Relaxed surfaces of YBeGe2 (Cmcm)

Miller indices refer to the conventional cell with roughly a = 4.1 Å, b = 16.6 Å, c = 4.0 Å. A slab's termination, or an adsorbate's site, needn't be the most stable one. Unless it was free, the lattice is the bulk crystal's, which may come from another functional.

A (001) slab (6 Be, 12 Ge and 6 Y atoms), relaxed in r2SCAN+rVV10:
24
Lattice="4.044 0 0 2.022 7.9644 0 0 0 26.1967" pbc="T T F"
Ge 2.022 3.998 7.725
Ge 4.044 7.454 7.79
Be 4.044 5.151 7.909
Y 4.044 1.773 8.099
Be 2.022 2.868 9.932
Y 2.022 6.322 9.894
Ge 2.022 0.654 9.975
Ge 4.044 4.032 9.995
Ge 2.022 3.992 11.998
Y 4.044 1.701 12.081
Be 4.044 5.133 12.092
Ge 4.044 7.319 12.061
Ge 2.022 0.645 14.136
Be 2.022 2.831 14.104
Y 2.022 6.264 14.116
Ge 4.044 3.972 14.199
Ge 2.022 3.932 16.202
Ge 4.044 7.311 16.222
Y 4.044 1.642 16.303
Be 4.044 5.097 16.264
Y 2.022 6.192 18.098
Be 2.022 2.813 18.288
Ge 2.022 0.511 18.407
Ge 4.044 3.966 18.471

A (011) slab (10 Be, 20 Ge and 10 Y atoms), relaxed in r2SCAN+rVV10:
40
Lattice="4.044 0 0 0 16.5143 0 0 0 25.8296" pbc="T T F"
Ge 0 10.993 7.928
Be 2.022 12.253 8.374
Ge 2.022 14.444 8.726
Y 2.022 4.951 8.767
Ge 0 7.053 8.884
Be 0 9.211 9.401
Ge 2.022 2.209 9.589
Y 0 16.506 9.552
Ge 2.022 10.465 9.777
Be 0 3.255 10.051
Y 0 12.818 10.534
Ge 0 5.426 10.748
Ge 2.022 15.037 11.119
Y 2.022 7.75 11.204
Be 2.022 0.699 11.601
Ge 0 1.799 11.903
Ge 0 9.993 11.873
Be 2.022 11.144 12.126
Y 2.022 3.98 12.488
Ge 2.022 13.264 12.79
Ge 0 6.331 13.039
Y 0 15.615 13.342
Be 0 8.45 13.704
Ge 2.022 1.282 13.927
Ge 2.022 9.602 13.956
Be 0 2.382 14.229
Y 0 11.845 14.625
Ge 0 4.558 14.711
Ge 2.022 14.169 15.081
Y 2.022 6.777 15.296
Be 2.022 16.34 15.779
Ge 0 9.129 16.053
Ge 0 0.872 16.241
Y 2.022 3.089 16.277
Be 2.022 10.384 16.429
Ge 2.022 12.542 16.945
Ge 0 5.151 17.103
Y 0 14.644 17.063
Be 0 7.341 17.456
Ge 2.022 8.602 17.902
